Relaxed structures from a DFT study of LiTaO3 (R3c); LiNbO3-type structure, in tension along [10-1-1]

They can include metastable forms, forms that only their symmetry keeps from distorting, and reference structures, such as a clean host or a free molecule. Many lattices were held, and may come from another functional.

The crystal (LiTaO3), relaxed in r2SCAN with its tensile strain held at 1% and its other strains free:
{"group": "Cc", "cell": {"a": 8.904, "b": 5.125, "c": 5.47, "beta": 122.21}, "sites": [["Li", "4a", 0.4707, 0.2505, 0.1611], ["O", "4a", 0.0134, 0.1268, 0.3041], ["O", "4a", 0.2092, 0.4291, 0.8062], ["O", "4a", 0.333, 0.0552, 0.3032], ["Ta", "4a", 0.2527, 0.2489, 0.5124]]}

The crystal (LiTaO3), relaxed in r2SCAN with its tensile strain held at 2.5% and its other strains free:
{"group": "Cc", "cell": {"a": 8.927, "b": 5.109, "c": 5.464, "beta": 121.33}, "sites": [["Li", "4a", 0.4696, 0.2507, 0.1586], ["O", "4a", 0.0148, 0.1285, 0.3049], ["O", "4a", 0.2112, 0.4285, 0.8091], ["O", "4a", 0.3332, 0.0556, 0.3026], ["Ta", "4a", 0.2502, 0.247, 0.5119]]}

The crystal (LiTaO3), relaxed in r2SCAN with its tensile strain held at 5% and its other strains free:
{"group": "Cc", "cell": {"a": 8.99, "b": 5.084, "c": 5.452, "beta": 119.95}, "sites": [["Li", "4a", 0.467, 0.2511, 0.1538], ["O", "4a", 0.0179, 0.1298, 0.3079], ["O", "4a", 0.2143, 0.4284, 0.8127], ["O", "4a", 0.3338, 0.0556, 0.3021], ["Ta", "4a", 0.2461, 0.2436, 0.5105]]}

The crystal (LiTaO3), relaxed in r2SCAN with its tensile strain held at 7.5% and its other strains free:
{"group": "Cc", "cell": {"a": 9.084, "b": 5.062, "c": 5.435, "beta": 118.7}, "sites": [["Li", "4a", 0.4641, 0.253, 0.1489], ["O", "4a", 0.0214, 0.1291, 0.3129], ["O", "4a", 0.2173, 0.4293, 0.8148], ["O", "4a", 0.3339, 0.0552, 0.3014], ["Ta", "4a", 0.2423, 0.2403, 0.509]]}

The crystal (LiTaO3), relaxed in r2SCAN with its tensile strain held at 10% and its other strains free:
{"group": "Cc", "cell": {"a": 9.202, "b": 5.049, "c": 5.413, "beta": 117.53}, "sites": [["Li", "4a", 0.4584, 0.2578, 0.1405], ["O", "4a", 0.0254, 0.1283, 0.3195], ["O", "4a", 0.2221, 0.4308, 0.8184], ["O", "4a", 0.3336, 0.0547, 0.3002], ["Ta", "4a", 0.2395, 0.2372, 0.5083]]}

The crystal (LiTaO3), relaxed in r2SCAN with its tensile strain held at 12.5% and its other strains free:
{"group": "Cc", "cell": {"a": 9.347, "b": 5.056, "c": 5.386, "beta": 116.49}, "sites": [["Li", "4a", 0.4496, 0.2672, 0.1301], ["O", "4a", 0.0297, 0.1295, 0.3268], ["O", "4a", 0.2297, 0.4341, 0.823], ["O", "4a", 0.3324, 0.0538, 0.2984], ["Ta", "4a", 0.2376, 0.2342, 0.5086]]}

The crystal (LiTaO3), relaxed in r2SCAN with its tensile strain held at 6.25% and its other strains free:
{"group": "Cc", "cell": {"a": 9.034, "b": 5.072, "c": 5.444, "beta": 119.31}, "sites": [["Li", "4a", 0.4656, 0.2523, 0.1513], ["O", "4a", 0.0196, 0.1297, 0.3102], ["O", "4a", 0.2158, 0.4288, 0.8139], ["O", "4a", 0.3339, 0.0554, 0.3018], ["Ta", "4a", 0.2441, 0.2419, 0.5098]]}

The crystal (LiTaO3), relaxed in r2SCAN with its tensile strain held at 8.76% and its other strains free:
{"group": "Cc", "cell": {"a": 9.144, "b": 5.055, "c": 5.423, "beta": 118.11}, "sites": [["Li", "4a", 0.4613, 0.2554, 0.1448], ["O", "4a", 0.0234, 0.1291, 0.316], ["O", "4a", 0.2198, 0.4299, 0.8169], ["O", "4a", 0.3337, 0.055, 0.3007], ["Ta", "4a", 0.2408, 0.2387, 0.5086]]}

The crystal (LiTaO3), relaxed in PBEsol with its tensile strain held at 1% and its other strains free:
{"group": "Cc", "cell": {"a": 8.913, "b": 5.131, "c": 5.466, "beta": 122.27}, "sites": [["Li", "4a", 0.4709, 0.2505, 0.1622], ["O", "4a", 0.0131, 0.1281, 0.3033], ["O", "4a", 0.2098, 0.4295, 0.8057], ["O", "4a", 0.3323, 0.0546, 0.3024], ["Ta", "4a", 0.2531, 0.2489, 0.5134]]}

The crystal (LiTaO3), relaxed in PBEsol with its tensile strain held at 2.5% and its other strains free:
{"group": "Cc", "cell": {"a": 8.934, "b": 5.116, "c": 5.46, "beta": 121.38}, "sites": [["Li", "4a", 0.4698, 0.2513, 0.1599], ["O", "4a", 0.0143, 0.1306, 0.3037], ["O", "4a", 0.212, 0.4286, 0.8093], ["O", "4a", 0.3323, 0.0555, 0.3012], ["Ta", "4a", 0.2507, 0.2471, 0.5128]]}

The crystal (LiTaO3), relaxed in PBEsol with its tensile strain held at 5% and its other strains free:
{"group": "Cc", "cell": {"a": 8.996, "b": 5.09, "c": 5.447, "beta": 120.0}, "sites": [["Li", "4a", 0.4674, 0.2525, 0.1549], ["O", "4a", 0.0171, 0.1326, 0.3067], ["O", "4a", 0.2155, 0.4284, 0.8135], ["O", "4a", 0.3326, 0.056, 0.3003], ["Ta", "4a", 0.2464, 0.2437, 0.5115]]}

The crystal (LiTaO3), relaxed in PBEsol with its tensile strain held at 7.5% and its other strains free:
{"group": "Cc", "cell": {"a": 9.086, "b": 5.067, "c": 5.429, "beta": 118.72}, "sites": [["Li", "4a", 0.4637, 0.2536, 0.1485], ["O", "4a", 0.0206, 0.1323, 0.3118], ["O", "4a", 0.2188, 0.4292, 0.8164], ["O", "4a", 0.3331, 0.0558, 0.3], ["Ta", "4a", 0.2428, 0.2404, 0.5103]]}

The crystal (LiTaO3), relaxed in PBEsol with its tensile strain held at 10% and its other strains free:
{"group": "Cc", "cell": {"a": 9.204, "b": 5.056, "c": 5.405, "beta": 117.55}, "sites": [["Li", "4a", 0.4569, 0.2613, 0.1396], ["O", "4a", 0.0246, 0.1324, 0.3181], ["O", "4a", 0.2247, 0.4309, 0.8209], ["O", "4a", 0.3327, 0.0557, 0.2985], ["Ta", "4a", 0.24, 0.2371, 0.5098]]}

The crystal (LiTaO3), relaxed in PBEsol with its tensile strain held at 12.5% and its other strains free:
{"group": "Cc", "cell": {"a": 9.347, "b": 5.058, "c": 5.377, "beta": 116.49}, "sites": [["Li", "4a", 0.4497, 0.2687, 0.131], ["O", "4a", 0.0288, 0.1321, 0.3259], ["O", "4a", 0.2309, 0.4339, 0.8242], ["O", "4a", 0.3317, 0.0552, 0.2964], ["Ta", "4a", 0.2379, 0.2341, 0.5094]]}

The crystal (LiTaO3), relaxed in PBEsol with its tensile strain held at 6.25% and its other strains free:
{"group": "Cc", "cell": {"a": 9.037, "b": 5.078, "c": 5.438, "beta": 119.35}, "sites": [["Li", "4a", 0.4657, 0.2531, 0.1518], ["O", "4a", 0.0188, 0.1327, 0.309], ["O", "4a", 0.2172, 0.4287, 0.8151], ["O", "4a", 0.3329, 0.056, 0.3001], ["Ta", "4a", 0.2445, 0.242, 0.5109]]}

The crystal (LiTaO3), relaxed in PBEsol with its tensile strain held at 8.5% and its other strains free:
{"group": "Cc", "cell": {"a": 9.131, "b": 5.062, "c": 5.419, "beta": 118.24}, "sites": [["Li", "4a", 0.461, 0.2572, 0.1448], ["O", "4a", 0.0222, 0.1325, 0.3144], ["O", "4a", 0.2213, 0.4297, 0.8185], ["O", "4a", 0.3329, 0.056, 0.2992], ["Ta", "4a", 0.2416, 0.239, 0.5101]]}

The crystal (LiTaO3), relaxed in RPBE with its tensile strain held at 1% and its other strains free:
{"group": "Cc", "cell": {"a": 9.106, "b": 5.235, "c": 5.568, "beta": 122.32}, "sites": [["Li", "4a", 0.4698, 0.2499, 0.1609], ["O", "4a", 0.0153, 0.1331, 0.3051], ["O", "4a", 0.213, 0.4347, 0.8067], ["O", "4a", 0.3297, 0.0523, 0.3051], ["Ta", "4a", 0.2511, 0.2484, 0.5092]]}

The crystal (LiTaO3), relaxed in RPBE with its tensile strain held at 2.5% and its other strains free:
{"group": "Cc", "cell": {"a": 9.147, "b": 5.218, "c": 5.554, "beta": 121.47}, "sites": [["Li", "4a", 0.4679, 0.2496, 0.1584], ["O", "4a", 0.0174, 0.1336, 0.3062], ["O", "4a", 0.2152, 0.4347, 0.8086], ["O", "4a", 0.3304, 0.0519, 0.3051], ["Ta", "4a", 0.248, 0.246, 0.5086]]}

The crystal (LiTaO3), relaxed in RPBE with its tensile strain held at 5% and its other strains free:
{"group": "Cc", "cell": {"a": 9.244, "b": 5.195, "c": 5.532, "beta": 120.2}, "sites": [["Li", "4a", 0.4635, 0.2516, 0.1517], ["O", "4a", 0.0214, 0.133, 0.3107], ["O", "4a", 0.219, 0.4358, 0.8112], ["O", "4a", 0.3313, 0.0508, 0.3054], ["Ta", "4a", 0.2439, 0.2422, 0.508]]}

The crystal (LiTaO3), relaxed in RPBE with its tensile strain held at 7.5% and its other strains free:
{"group": "Cc", "cell": {"a": 9.371, "b": 5.19, "c": 5.503, "beta": 119.05}, "sites": [["Li", "4a", 0.4549, 0.2584, 0.1414], ["O", "4a", 0.0259, 0.1338, 0.3174], ["O", "4a", 0.2259, 0.4378, 0.816], ["O", "4a", 0.3312, 0.0503, 0.3042], ["Ta", "4a", 0.2412, 0.2388, 0.5081]]}

The crystal (LiTaO3), relaxed in RPBE with its tensile strain held at 6.25% and its other strains free:
{"group": "Cc", "cell": {"a": 9.304, "b": 5.191, "c": 5.517, "beta": 119.6}, "sites": [["Li", "4a", 0.4595, 0.2546, 0.147], ["O", "4a", 0.0236, 0.1333, 0.3138], ["O", "4a", 0.2222, 0.4367, 0.8135], ["O", "4a", 0.3313, 0.0507, 0.3047], ["Ta", "4a", 0.2424, 0.2405, 0.508]]}
